Relaxed surfaces of YRh4Ge2 (Pnma)

Miller indices refer to the conventional cell with roughly a = 11.5 Å, b = 4.2 Å, c = 9.2 Å. A slab's termination, or an adsorbate's site, needn't be the most stable one. Unless it was free, the lattice is the bulk crystal's, which may come from another functional.

A (001) slab (16 Ge, 32 Rh and 8 Y atoms), relaxed in r2SCAN:
56
Lattice="4.1818 0 0 0 11.3984 0 0 0 33.4892" pbc="T T F"
Rh 3.136 1.919 8.028
Ge 3.136 4.32 8.322
Ge 1.045 0.687 8.621
Rh 1.045 5.779 8.848
Y 3.136 7.634 8.979
Rh 3.136 10.761 9.211
Rh 1.045 3.24 9.363
Rh 1.045 8.764 10.436
Rh 3.136 5.064 10.648
Y 3.136 2.049 10.796
Rh 1.045 11.372 11.12
Ge 1.045 6.423 11.175
Ge 3.136 9.835 11.359
Rh 1.045 3.971 12.191
Rh 3.136 7.508 12.194
Ge 1.045 1.582 12.939
Rh 3.136 0.023 13.219
Ge 3.136 5.028 13.268
Y 1.045 9.425 13.534
Rh 1.045 6.398 13.769
Rh 3.136 2.625 13.887
Rh 3.136 8.332 15.033
Rh 1.045 0.704 15.161
Y 1.045 3.706 15.369
Rh 3.136 5.727 15.7
Ge 3.136 10.737 15.654
Ge 1.045 7.29 15.978
Rh 1.045 9.651 16.709
Rh 3.136 1.747 16.78
Ge 3.136 4.108 17.511
Ge 1.045 0.662 17.835
Rh 1.045 5.671 17.79
Y 3.136 7.692 18.12
Rh 3.136 10.695 18.328
Rh 1.045 3.067 18.457
Rh 1.045 8.773 19.603
Rh 3.136 5 19.72
Y 3.136 1.974 19.955
Ge 1.045 6.371 20.221
Rh 1.045 11.376 20.27
Ge 3.136 9.817 20.551
Rh 1.045 3.89 21.295
Rh 3.136 7.428 21.298
Ge 1.045 1.564 22.13
Ge 3.136 4.975 22.314
Rh 3.136 0.026 22.369
Y 1.045 9.35 22.694
Rh 1.045 6.334 22.841
Rh 3.136 2.634 23.054
Rh 3.136 8.159 24.126
Rh 1.045 0.638 24.278
Y 1.045 3.764 24.511
Rh 3.136 5.619 24.641
Ge 3.136 10.711 24.869
Ge 1.045 7.079 25.168
Rh 1.045 9.479 25.461

A (001) slab (16 Ge, 32 Rh and 8 Y atoms), relaxed in r2SCAN:
56
Lattice="4.1818 0 0 0 11.3984 0 0 0 32.4068" pbc="T T F"
Rh 3.136 8.411 7.785
Rh 1.045 0.609 8.042
Y 1.045 3.445 8.129
Ge 1.045 7.176 8.189
Rh 3.136 5.702 8.338
Ge 3.136 10.729 8.391
Rh 1.045 9.501 9.405
Rh 3.136 1.826 9.485
Ge 3.136 4.173 10.158
Rh 1.045 5.689 10.329
Ge 1.045 0.676 10.473
Y 3.136 7.702 10.556
Rh 3.136 10.727 10.958
Rh 1.045 3.1 11.11
Rh 1.045 8.791 12.171
Rh 3.136 5.045 12.358
Y 3.136 2.029 12.594
Ge 1.045 6.408 12.774
Rh 1.045 11.39 12.901
Ge 3.136 9.808 13.153
Rh 3.136 7.472 13.875
Rh 1.045 3.965 13.96
Ge 1.045 1.6 14.72
Rh 3.136 0.037 14.979
Ge 3.136 5.053 14.996
Y 1.045 9.438 15.289
Rh 1.045 6.422 15.476
Rh 3.136 2.651 15.651
Rh 3.136 8.35 16.755
Rh 1.045 0.723 16.931
Y 1.045 3.739 17.118
Rh 3.136 5.736 17.428
Ge 3.136 10.752 17.411
Ge 1.045 7.299 17.687
Rh 1.045 9.664 18.446
Rh 3.136 1.773 18.532
Ge 3.136 4.109 19.254
Rh 1.045 5.691 19.506
Ge 1.045 0.708 19.633
Y 3.136 7.728 19.813
Rh 3.136 10.744 20.049
Rh 1.045 3.091 20.235
Rh 1.045 8.799 21.296
Rh 3.136 5.027 21.449
Y 3.136 2.003 21.85
Ge 1.045 6.376 21.934
Rh 1.045 11.388 22.078
Ge 3.136 9.872 22.249
Rh 3.136 7.525 22.922
Rh 1.045 3.802 23.002
Ge 3.136 5.03 24.015
Rh 3.136 0.003 24.069
Ge 1.045 1.476 24.218
Y 1.045 9.144 24.277
Rh 1.045 6.308 24.365
Rh 3.136 2.712 24.622

A (010) slab (24 Ge, 48 Rh and 12 Y atoms), relaxed in r2SCAN:
84
Lattice="9.1279 0 0 0 11.3984 0 0 0 25.7545" pbc="T T F"
Ge 3.819 4.155 7.512
Ge 0.745 9.854 7.512
Y 1.362 1.941 7.586
Y 3.202 7.64 7.586
Rh 7.455 2.792 7.662
Ge 8.175 5.124 7.659
Rh 5.741 5.68 7.746
Rh 6.237 8.492 7.662
Ge 5.517 10.824 7.659
Rh 7.951 11.379 7.746
Rh 4.523 1.778 7.807
Rh 0.041 7.477 7.807
Rh 1.561 4.975 7.896
Rh 3.003 10.674 7.896
Ge 8.268 1.579 9.641
Ge 5.424 7.278 9.641
Rh 1.023 0.033 9.715
Rh 2.777 3.144 9.662
Y 5.924 3.682 9.682
Rh 3.541 5.733 9.715
Rh 1.787 8.843 9.662
Y 7.768 9.381 9.682
Ge 3.471 0.776 9.809
Rh 9.112 3.884 9.796
Ge 1.093 6.475 9.809
Rh 4.58 9.583 9.796
Rh 6.08 0.624 9.903
Rh 7.612 6.323 9.903
Rh 8.073 -0.001 11.844
Y 1.315 2.006 11.815
Rh 7.362 2.566 11.825
Ge 3.758 4.153 11.81
Rh 1.548 5.03 11.831
Rh 5.619 5.698 11.844
Y 3.249 7.706 11.815
Rh 6.33 8.265 11.825
Ge 0.806 9.852 11.81
Rh 3.016 10.729 11.831
Rh 4.505 1.826 11.858
Ge 8.041 4.944 11.877
Rh 0.059 7.525 11.858
Ge 5.651 10.643 11.877
Rh 1.055 0.001 13.911
Rh 6.112 0.669 13.924
Ge 3.477 0.756 13.877
Ge 8.322 1.546 13.945
Rh 2.798 3.133 13.929
Y 5.879 3.693 13.94
Rh 9.069 3.873 13.896
Rh 3.509 5.7 13.911
Rh 7.58 6.369 13.924
Ge 1.087 6.455 13.877
Ge 5.369 7.246 13.945
Rh 1.766 8.832 13.929
Y 7.813 9.392 13.94
Rh 4.623 9.572 13.896
Ge 8.035 4.924 15.946
Rh 1.516 5.075 15.851
Ge 5.657 10.623 15.946
Rh 3.048 10.774 15.851
Rh 4.548 1.815 15.958
Rh 5.587 5.666 16.04
Rh 0.016 7.514 15.958
Rh 8.105 11.365 16.04
Y 1.36 2.017 16.072
Rh 7.341 2.555 16.093
Ge 3.704 4.12 16.113
Y 3.204 7.716 16.072
Rh 6.351 8.254 16.093
Ge 0.86 9.819 16.113
Rh 6.125 0.724 17.858
Rh 9.087 3.922 17.948
Rh 7.567 6.423 17.858
Rh 4.605 9.621 17.948
Rh 1.177 0.019 18.008
Rh 3.387 5.719 18.008
Ge 3.611 0.575 18.095
Rh 2.891 2.907 18.093
Ge 0.953 6.274 18.095
Rh 1.673 8.606 18.093
Ge 8.382 1.544 18.243
Y 5.926 3.758 18.168
Ge 5.309 7.243 18.243
Y 7.766 9.458 18.168

A (102) slab (24 Ge, 48 Rh and 12 Y atoms), relaxed in r2SCAN:
84
Lattice="4.1818 0 0 0 24.5564 0 0 0 28.2244" pbc="T T F"
Y 1.045 23.476 7.943
Rh 1.045 1.751 8.4
Y 3.136 9.218 8.411
Ge 3.136 5.81 8.844
Rh 1.045 7.428 8.82
Rh 1.045 17.852 8.841
Rh 1.045 13.518 9.033
Ge 3.136 19.163 8.987
Rh 1.045 20.624 9.067
Ge 3.136 0.751 9.19
Ge 3.136 12.234 9.243
Rh 1.045 10.841 9.319
Rh 3.136 3.401 9.399
Rh 3.136 22.841 9.517
Ge 1.045 15.721 9.948
Rh 1.045 5.202 10.154
Rh 1.045 0.044 10.617
Rh 3.136 17.022 10.622
Ge 1.045 2.758 10.686
Rh 3.136 7.397 10.725
Ge 1.045 8.887 10.768
Rh 3.136 14.383 10.787
Ge 1.045 22.152 10.817
Rh 3.136 20.643 11.108
Rh 3.136 10.28 11.276
Y 1.045 18.607 11.53
Rh 3.136 1.614 11.66
Y 1.045 12.615 11.689
Y 3.136 4.734 12.02
Rh 1.045 15.737 12.381
Rh 1.045 7.042 12.571
Y 3.136 23.31 12.65
Rh 1.045 9.914 13.14
Rh 1.045 21.308 13.078
Rh 1.045 2.96 13.184
Ge 3.136 8.466 13.16
Ge 3.136 14.636 13.282
Ge 3.136 19.754 13.393
Rh 3.136 12.189 13.55
Rh 3.136 17.293 13.507
Rh 1.045 0.315 13.579
Ge 3.136 1.64 14.039
Ge 1.045 5.146 14.186
Rh 3.136 6.471 14.645
Rh 1.045 14.05 14.717
Rh 1.045 19.153 14.675
Ge 1.045 11.588 14.832
Ge 1.045 16.706 14.942
Rh 3.136 3.825 15.041
Rh 3.136 10.034 15.147
Rh 3.136 21.429 15.084
Ge 1.045 22.877 15.065
Y 1.045 8.033 15.574
Rh 3.136 24.3 15.653
Rh 3.136 15.605 15.843
Y 1.045 2.052 16.204
Y 3.136 18.728 16.535
Rh 1.045 5.172 16.564
Y 3.136 12.735 16.694
Rh 1.045 21.062 16.948
Rh 1.045 10.699 17.116
Ge 3.136 9.191 17.407
Rh 1.045 16.959 17.437
Ge 3.136 4.028 17.539
Ge 3.136 22.455 17.456
Rh 1.045 23.946 17.499
Rh 3.136 6.742 17.607
Rh 1.045 14.32 17.603
Rh 3.136 1.584 18.07
Ge 3.136 15.621 18.276
Rh 1.045 8.501 18.708
Rh 1.045 3.385 18.825
Rh 3.136 20.502 18.905
Ge 1.045 6.035 19.034
Ge 1.045 19.108 18.981
Rh 3.136 10.719 19.158
Ge 1.045 12.18 19.238
Rh 3.136 17.824 19.192
Ge 1.045 0.976 19.38
Rh 3.136 13.491 19.384
Rh 3.136 23.915 19.404
Rh 3.136 5.035 19.824
Y 1.045 22.124 19.813
Y 3.136 7.866 20.282

A (210) slab (32 Ge, 64 Rh and 16 Y atoms), relaxed in r2SCAN:
112
Lattice="9.1279 0 0 0 14.1377 0 0 0 28.3916" pbc="T T F"
Y 3.567 5.928 7.933
Y 0.997 12.997 7.933
Rh 0.036 5.478 8
Rh 4.528 12.547 8
Rh 6.436 5.948 8.243
Rh 7.255 13.016 8.243
Rh 3.344 2.899 8.546
Rh 1.22 9.968 8.546
Ge 0.997 3.397 8.75
Ge 3.567 10.466 8.75
Ge 3.667 0.429 8.904
Ge 0.897 7.498 8.904
Rh 7.705 3.129 8.985
Rh 5.987 10.198 8.985
Ge 5.448 3.945 9.092
Ge 8.244 11.014 9.092
Ge 7.966 0.789 9.529
Ge 5.726 7.858 9.529
Rh 1.416 1.009 9.63
Rh 3.148 8.078 9.63
Rh 5.596 1.479 9.911
Rh 8.096 8.548 9.911
Rh 1.963 5.301 10.033
Rh 2.601 12.37 10.033
Y 7.851 5.714 10.484
Y 5.841 12.783 10.484
Rh 4.617 5.868 10.638
Rh 9.075 12.937 10.638
Rh 0.071 2.965 11.191
Y 3.245 3.132 11.198
Rh 4.493 10.034 11.191
Y 1.319 10.2 11.198
Rh 6.277 3.559 11.486
Rh 7.415 10.627 11.486
Rh 3.482 0.204 11.603
Rh 1.082 7.273 11.603
Ge 1.065 0.813 12.118
Rh 7.579 0.774 12.072
Rh 6.113 7.843 12.072
Ge 3.499 7.882 12.118
Ge 0.853 4.859 12.441
Ge 3.711 11.928 12.441
Ge 5.35 1.486 12.516
Ge 8.342 8.555 12.516
Ge 5.678 5.499 12.927
Ge 8.014 12.568 12.927
Rh 3.048 5.552 12.979
Rh 1.516 12.62 12.979
Rh 8.092 6.106 13.363
Rh 5.6 13.175 13.363
Rh 1.75 2.748 13.542
Rh 2.814 9.817 13.542
Y 7.782 3.256 13.865
Y 5.91 10.325 13.865
Rh 4.604 3.394 13.964
Rh 9.088 10.463 13.964
Rh 0.04 0.495 14.427
Rh 4.524 7.564 14.427
Y 3.218 0.633 14.526
Y 1.346 7.702 14.526
Rh 6.314 1.142 14.85
Rh 7.378 8.21 14.85
Rh 1.036 4.852 15.029
Rh 3.528 11.921 15.029
Rh 6.08 5.407 15.413
Rh 7.612 12.475 15.413
Ge 3.45 5.459 15.464
Ge 1.114 12.528 15.464
Ge 0.786 2.403 15.875
Ge 3.778 9.472 15.875
Ge 8.275 6.099 15.951
Ge 5.417 13.168 15.951
Rh 3.015 3.116 16.319
Ge 5.629 3.076 16.274
Ge 8.063 10.145 16.274
Rh 1.549 10.184 16.319
Rh 8.046 3.685 16.788
Rh 5.646 10.754 16.788
Rh 1.713 0.331 16.906
Rh 2.851 7.4 16.906
Y 7.809 0.758 17.194
Rh 4.635 0.924 17.2
Y 5.883 7.827 17.194
Rh 9.057 7.993 17.2
Rh 4.511 5.09 17.754
Rh 0.053 12.159 17.754
Y 1.277 5.244 17.907
Y 3.287 12.313 17.907
Rh 7.165 5.657 18.358
Rh 6.527 12.726 18.358
Rh 1.032 2.41 18.481
Rh 3.532 9.479 18.481
Rh 5.98 2.88 18.762
Rh 7.712 9.949 18.762
Ge 3.402 3.1 18.862
Ge 1.162 10.169 18.862
Ge 3.68 7.014 19.3
Ge 0.884 14.082 19.3
Rh 3.141 0.76 19.407
Rh 1.423 7.829 19.407
Ge 8.231 3.461 19.487
Ge 5.461 10.529 19.487
Ge 5.561 0.492 19.641
Ge 8.131 7.561 19.641
Rh 7.908 0.991 19.846
Rh 5.784 8.059 19.846
Rh 2.692 5.011 20.148
Rh 1.872 12.079 20.148
Rh 9.092 5.48 20.392
Rh 4.6 12.549 20.392
Y 5.561 5.03 20.459
Y 8.131 12.099 20.459

A (101) slab (16 Ge, 32 Rh and 8 Y atoms), relaxed in r2SCAN:
56
Lattice="4.1818 0 0 0 14.6029 0 0 0 28.7009" pbc="T T F"
Ge 1.045 9.595 7.833
Rh 1.045 2.614 8.022
Rh 3.136 5.734 8.002
Ge 3.136 1.3 8.292
Y 3.136 12.067 8.511
Rh 1.045 14.504 8.55
Rh 1.045 7.236 8.573
Ge 1.045 4.78 9.007
Rh 3.136 9.063 8.966
Rh 3.136 3.535 9.745
Rh 1.045 10.768 10.054
Ge 1.045 13.127 10.486
Rh 3.136 14.539 10.482
Y 3.136 6.522 10.64
Y 1.045 1.721 10.844
Rh 1.045 8.348 11.225
Ge 3.136 9.717 11.243
Rh 1.045 4.742 11.501
Rh 3.136 12.114 11.617
Ge 3.136 3.384 12.217
Rh 1.045 13.81 12.768
Ge 1.045 6.782 13.096
Rh 3.136 1.089 13.198
Y 1.045 10.721 13.193
Rh 3.136 8.322 13.318
Rh 3.136 5.404 13.487
Rh 1.045 3.153 13.66
Ge 3.136 13.032 13.988
Ge 1.045 0.894 14.713
Rh 3.136 10.772 15.041
Rh 1.045 8.522 15.214
Rh 1.045 5.604 15.383
Y 3.136 3.204 15.508
Rh 1.045 12.837 15.503
Ge 3.136 7.144 15.605
Rh 3.136 0.115 15.933
Ge 1.045 10.542 16.483
Rh 1.045 1.811 17.083
Rh 3.136 9.184 17.2
Ge 1.045 4.208 17.458
Rh 3.136 5.578 17.476
Y 3.136 12.204 17.857
Y 1.045 7.403 18.061
Ge 3.136 0.799 18.215
Rh 1.045 13.99 18.219
Rh 3.136 3.157 18.647
Rh 1.045 10.39 18.956
Rh 1.045 4.863 19.735
Ge 3.136 9.146 19.694
Rh 3.136 6.689 20.128
Y 1.045 1.859 20.19
Rh 3.136 14.025 20.151
Ge 1.045 12.626 20.408
Rh 1.045 8.191 20.699
Rh 3.136 11.311 20.679
Ge 3.136 4.331 20.868

A (110) slab (24 Ge, 48 Rh and 12 Y atoms), relaxed in r2SCAN:
84
Lattice="9.1279 0 0 0 12.1413 0 0 0 27.8296" pbc="T T F"
Y 1.08 1.916 7.859
Rh 4.474 1.546 8.034
Rh 7.292 2.188 8.108
Ge 3.739 3.774 8.409
Ge 8.132 4.39 8.788
Rh 1.497 4.348 9.056
Rh 5.739 4.91 9.13
Rh 1.14 11.187 9.158
Ge 3.466 11.836 9.271
Ge 8.196 0.309 9.367
Rh 5.928 11.674 9.523
Y 3.393 6.956 9.601
Rh 0.052 6.591 9.757
Rh 6.421 7.439 9.982
Rh 2.668 1.944 10.083
Ge 0.823 8.886 10.125
Y 5.869 2.41 10.334
Rh 9.049 2.482 10.393
Ge 5.621 9.584 10.705
Rh 3.064 9.695 10.748
Rh 8.031 10.224 10.828
Rh 3.51 4.351 11.009
Rh 7.65 4.78 11.374
Ge 1.077 4.999 11.37
Ge 5.449 5.755 11.472
Y 1.275 0.068 11.62
Rh 4.411 12.069 11.679
Rh 7.378 0.499 11.803
Rh 1.883 7.246 11.91
Y 7.876 7.74 12.203
Rh 4.595 7.922 12.319
Ge 3.696 2.129 12.415
Ge 7.986 2.747 12.701
Rh 1.473 2.933 12.725
Rh 1.065 9.581 12.899
Rh 5.595 3.584 12.977
Rh 6.065 10.222 13.142
Ge 3.458 10.29 13.191
Ge 8.288 10.984 13.41
Rh 0.091 5.338 13.633
Y 3.261 5.476 13.658
Rh 6.394 6.005 13.805
Rh 2.734 0.375 14.025
Y 5.867 0.904 14.171
Rh 9.037 1.042 14.196
Ge 0.84 7.537 14.42
Ge 5.67 8.231 14.639
Rh 3.063 8.299 14.687
Rh 3.533 2.796 14.853
Rh 8.062 8.941 14.931
Rh 7.655 3.447 15.105
Ge 1.142 3.633 15.128
Ge 5.432 4.251 15.415
Rh 4.532 10.6 15.51
Y 1.252 10.781 15.627
Rh 7.245 11.276 15.92
Rh 1.749 5.881 16.026
Y 7.853 6.312 16.209
Rh 4.717 6.453 16.15
Ge 3.679 0.625 16.358
Ge 8.05 1.381 16.46
Rh 1.478 1.6 16.456
Rh 5.618 2.029 16.821
Rh 1.096 8.298 17.001
Rh 6.064 8.826 17.082
Ge 3.507 8.937 17.124
Rh 0.079 3.898 17.437
Y 3.259 3.97 17.496
Rh 6.46 4.436 17.746
Ge 8.305 9.635 17.705
Rh 2.707 11.082 17.847
Rh 9.076 11.93 18.073
Y 5.735 11.565 18.229
Rh 3.2 6.848 18.306
Ge 0.932 6.071 18.463
Ge 5.662 6.685 18.558
Rh 3.388 1.47 18.7
Rh 7.987 7.335 18.671
Rh 7.631 2.033 18.774
Ge 0.996 1.99 19.042
Ge 5.389 2.606 19.421
Rh 1.836 4.192 19.721
Rh 4.654 4.834 19.796
Y 8.048 4.464 19.971

A (103) slab (32 Ge, 64 Rh and 16 Y atoms), relaxed in r2SCAN with the first 54 atoms held:
112
Lattice="4.1818 0 0 0 35.3927 0 0 0 29.2628" pbc="T T F"
Rh 3.136 0.908 11.918
Ge 1.045 8.228 11.946
Ge 1.045 15.091 12.038
Rh 3.136 22.152 12.303
Ge 3.136 24.633 12.291
Y 3.136 33.335 12.506
Rh 3.136 9.551 12.676
Rh 3.136 13.661 12.702
Rh 3.136 16.349 12.663
Rh 3.136 27.264 12.74
Rh 1.045 31.312 12.715
Y 3.136 3.918 12.794
Ge 3.136 29.741 12.851
Y 1.045 11.803 13.529
Ge 1.045 21.373 13.472
Rh 1.045 2.06 13.621
Rh 1.045 6.17 13.647
Rh 3.136 19.802 13.609
Rh 1.045 23.849 13.583
Rh 1.045 34.765 13.66
Y 1.045 17.779 13.817
Ge 1.045 26.481 14.032
Rh 1.045 28.962 14.02
Ge 3.136 0.63 14.285
Ge 3.136 7.493 14.377
Rh 1.045 14.813 14.405
Rh 1.045 8.939 14.498
Rh 3.136 31.162 14.765
Rh 3.136 25.288 14.858
Ge 1.045 32.608 14.886
Ge 1.045 4.078 14.977
Rh 3.136 11.139 15.243
Ge 3.136 13.62 15.231
Y 3.136 22.322 15.445
Rh 3.136 2.648 15.642
Rh 3.136 5.336 15.603
Rh 3.136 33.931 15.616
Rh 3.136 16.251 15.68
Rh 1.045 20.299 15.654
Y 3.136 28.297 15.733
Ge 3.136 18.728 15.791
Ge 1.045 10.36 16.412
Y 1.045 0.791 16.469
Rh 3.136 8.789 16.548
Rh 1.045 12.837 16.523
Rh 1.045 23.752 16.6
Rh 1.045 26.44 16.56
Rh 1.045 30.55 16.587
Y 1.045 6.766 16.757
Ge 1.045 15.468 16.972
Rh 1.045 17.949 16.959
Ge 3.136 25.01 17.225
Rh 1.045 3.8 17.345
Ge 3.136 31.873 17.316
Y 1.045 34.082 7.9
Rh 1.045 28.237 8.162
Ge 3.136 29.572 8.42
Rh 1.045 31.022 8.65
Rh 1.045 1.439 8.731
Ge 1.045 25.98 9.039
Ge 3.136 0.347 9.369
Rh 3.136 33.238 9.366
Y 3.136 8.855 9.719
Ge 3.136 5.415 9.764
Rh 3.136 27.301 9.794
Rh 1.045 6.987 9.879
Rh 3.136 24.704 9.878
Rh 3.136 2.974 9.953
Ge 1.045 32.376 10.545
Y 1.045 22.924 10.587
Rh 3.136 30.85 10.671
Rh 1.045 34.843 10.693
Rh 1.045 10.358 10.833
Rh 1.045 13.022 10.875
Y 1.045 28.774 10.878
Rh 1.045 4.65 11.018
Ge 3.136 11.725 10.99
Rh 1.045 17.291 11.015
Ge 1.045 2.162 11.114
Ge 3.136 18.593 11.311
Rh 1.045 25.828 11.477
Rh 1.045 19.997 11.596
Rh 3.136 6.753 11.821
Rh 1.045 33.348 17.442
Rh 3.136 20.104 17.666
Rh 3.136 14.273 17.786
Ge 1.045 21.508 17.952
Ge 3.136 2.546 18.149
Rh 3.136 0.058 18.245
Rh 3.136 22.81 18.248
Ge 1.045 28.376 18.273
Y 3.136 11.327 18.385
Rh 3.136 27.078 18.388
Rh 3.136 29.743 18.43
Rh 3.136 5.257 18.57
Rh 1.045 9.251 18.592
Ge 3.136 7.724 18.718
Y 3.136 17.177 18.676
Rh 1.045 1.734 19.31
Rh 1.045 15.397 19.385
Rh 3.136 33.114 19.384
Rh 1.045 12.8 19.468
Y 1.045 31.246 19.544
Ge 1.045 34.686 19.499
Ge 1.045 4.362 19.894
Rh 1.045 6.863 19.897
Ge 3.136 14.121 20.223
Rh 3.136 3.269 20.532
Rh 3.136 9.079 20.613
Ge 1.045 10.529 20.842
Rh 3.136 11.864 21.101
Y 3.136 6.019 21.363

A (011) slab (24 Ge, 48 Rh and 12 Y atoms), relaxed in r2SCAN:
84
Lattice="10.0403 0 0 0 11.3984 0 0 0 26.2269" pbc="T T F"
Rh 1.755 2.784 7.799
Rh 6.775 2.915 7.799
Rh 6.913 0.159 8.086
Ge 2.043 0.419 8.093
Ge 7.063 5.28 8.093
Rh 1.893 5.54 8.086
Ge 3.571 7.194 8.583
Rh 7.916 7.548 8.629
Rh 2.896 9.55 8.629
Ge 8.591 9.903 8.583
Y 9.299 1.865 8.711
Y 4.278 3.834 8.711
Rh 4.223 0.686 9.213
Rh 9.243 5.013 9.213
Y 0.703 7.659 9.54
Y 5.723 9.438 9.54
Rh 5.518 6.419 9.722
Rh 0.498 10.679 9.722
Ge 6.319 1.694 9.874
Ge 1.299 4.005 9.874
Rh 1.973 1.692 10.35
Rh 6.993 4.007 10.35
Rh 7.984 0.114 10.697
Rh 2.964 5.586 10.697
Ge 8.027 6.476 10.836
Ge 3.007 10.621 10.836
Rh 3.578 8.187 10.975
Rh 8.598 8.911 10.975
Rh 4.495 2.645 11.314
Rh 9.515 3.054 11.314
Ge 0.132 0.737 11.745
Ge 5.152 4.963 11.745
Rh 5.198 0.069 11.751
Rh 0.178 5.63 11.751
Rh 6.166 7.521 12.186
Rh 1.146 9.577 12.186
Ge 1.821 7.246 12.472
Ge 6.842 9.852 12.472
Y 7.317 2.038 12.743
Y 2.296 3.661 12.743
Rh 2.505 0.645 12.878
Rh 7.525 5.054 12.878
Rh 3.847 6.344 13.349
Rh 8.867 10.754 13.349
Y 9.075 7.737 13.484
Y 4.055 9.36 13.484
Ge 4.53 1.546 13.755
Ge 9.55 4.153 13.755
Rh 0.185 1.822 14.041
Rh 5.205 3.878 14.041
Rh 1.154 5.768 14.476
Ge 6.22 6.436 14.481
Ge 1.2 10.662 14.481
Rh 6.174 11.33 14.476
Rh 1.857 8.344 14.913
Rh 6.877 8.754 14.913
Rh 2.774 2.488 15.252
Rh 7.794 3.211 15.252
Ge 8.365 0.777 15.391
Ge 3.345 4.922 15.391
Rh 8.408 5.813 15.53
Rh 3.388 11.285 15.53
Rh 4.379 7.391 15.877
Rh 9.399 9.707 15.877
Ge 0.032 7.393 16.353
Ge 5.052 9.705 16.353
Rh 0.834 0.72 16.505
Rh 5.854 4.979 16.505
Y 5.648 1.96 16.687
Y 0.628 3.739 16.687
Rh 2.129 6.386 17.014
Rh 7.149 10.712 17.014
Y 7.093 7.565 17.515
Y 2.073 9.533 17.515
Ge 2.781 1.495 17.644
Rh 8.476 1.849 17.598
Rh 3.456 3.851 17.598
Ge 7.801 4.204 17.644
Rh 9.479 5.858 18.141
Ge 4.308 6.118 18.134
Ge 9.329 10.979 18.134
Rh 4.459 11.239 18.141
Rh 4.597 8.483 18.428
Rh 9.617 8.615 18.428

A (211) slab (32 Ge, 64 Rh and 16 Y atoms), relaxed in r2SCAN:
112
Lattice="10.0403 0 0 3.4835 13.7018 0 0 0 28.5923" pbc="T T F"
Rh 5.343 4.851 7.911
Rh 8.017 11.466 8.169
Ge 3.594 3.27 8.273
Rh 5.811 9.169 8.464
Rh 7.792 3.6 8.558
Ge 4.703 7.003 8.835
Y 10.628 10.699 8.797
Rh 5.509 1.94 8.912
Rh 2.875 0.923 9.152
Y 10.785 3.163 9.302
Ge 8.022 9.349 9.282
Rh 9.805 7.751 9.381
Ge 7.929 1.406 9.549
Rh 2.949 5.342 9.489
Ge 8.704 5.52 9.603
Ge 8.536 13.364 9.587
Y 5.784 11.869 9.669
Rh 3.662 9.361 9.935
Rh 10.046 0.216 9.994
Rh 6.935 7.115 9.974
Y 5.819 4.462 10.415
Ge 1.946 7.621 10.388
Rh 10.927 12.832 10.537
Ge 2.949 11.571 10.657
Rh 3.581 2.791 10.835
Rh 8.687 11.177 10.96
Rh 8.727 3.211 11.133
Rh 10.612 5.515 11.084
Rh 6.292 9.465 11.157
Rh 11.242 9.831 11.303
Ge 1.778 1.102 11.37
Rh 4.243 7.02 11.376
Rh 6.136 1.473 11.471
Rh 7.275 13.554 11.795
Ge 2.966 4.918 11.937
Y 9.1 8.183 11.956
Rh 7.96 5.487 12.238
Rh 4.661 12.354 12.26
Rh 1.145 3.188 12.501
Ge 6.325 7.281 12.47
Y 9.035 0.89 12.559
Ge 9.682 12.954 12.721
Y 4.057 9.639 12.848
Ge 6.856 11.268 12.764
Rh 1.95 7.29 12.931
Ge 6.874 3.237 12.961
Rh 11.939 11.763 13.096
Rh 5.169 4.977 13.174
Y 3.998 2.314 13.549
Ge 10.145 5.589 13.55
Rh 9.286 10.66 13.653
Rh 1.751 0.68 13.899
Ge 11.303 9.433 13.926
Rh 6.974 9.072 14.062
Rh 8.9 3.49 14.174
Rh 6.807 1.083 14.282
Rh 4.565 7.333 14.311
Rh 2.472 4.926 14.418
Rh 7.881 13.046 14.531
Rh 9.621 7.736 14.693
Ge 3.552 12.684 14.667
Rh 5.569 11.458 14.939
Ge 1.227 2.826 15.042
Y 7.374 6.101 15.043
Rh 6.202 3.439 15.419
Rh 2.916 10.355 15.496
Ge 4.498 5.179 15.631
Rh 9.421 1.126 15.661
Y 10.798 12.479 15.744
Ge 7.999 10.849 15.829
Ge 5.173 9.164 15.872
Y 2.337 7.526 16.034
Ge 5.047 1.135 16.123
Rh 10.227 5.227 16.091
Rh 10.195 9.763 16.333
Rh 3.412 2.929 16.355
Y 2.272 0.233 16.637
Ge 8.406 3.498 16.655
Rh 7.58 8.563 16.797
Rh 5.236 6.943 17.121
Rh 7.128 1.396 17.217
Ge 9.594 7.314 17.222
Rh 3.613 12.287 17.289
Rh 8.564 12.653 17.435
Rh 0.76 2.901 17.508
Rh 2.645 5.205 17.459
Rh 6.169 10.94 17.632
Rh 7.791 5.625 17.757
Ge 11.906 10.547 17.936
Rh 3.929 9.286 18.055
Ge 9.426 0.794 18.204
Y 5.552 3.954 18.177
Rh 4.437 1.3 18.619
Rh 11.367 8.199 18.598
Rh 11.193 12.756 18.657
Y 9.072 10.248 18.923
Ge 2.668 2.895 18.99
Ge 3.443 7.009 19.043
Ge 6.319 8.754 19.005
Rh 8.423 3.074 19.103
Rh 1.567 0.665 19.212
Y 10.627 5.253 19.291
Ge 6.834 12.769 19.31
Rh 8.497 7.493 19.441
Rh 5.863 6.475 19.68
Ge 6.669 1.413 19.757
Y 4.228 11.419 19.795
Rh 3.58 4.816 20.034
Rh 9.045 12.948 20.129
Ge 7.778 5.145 20.319
Rh 6.839 10.652 20.423
Rh 6.029 3.565 20.682
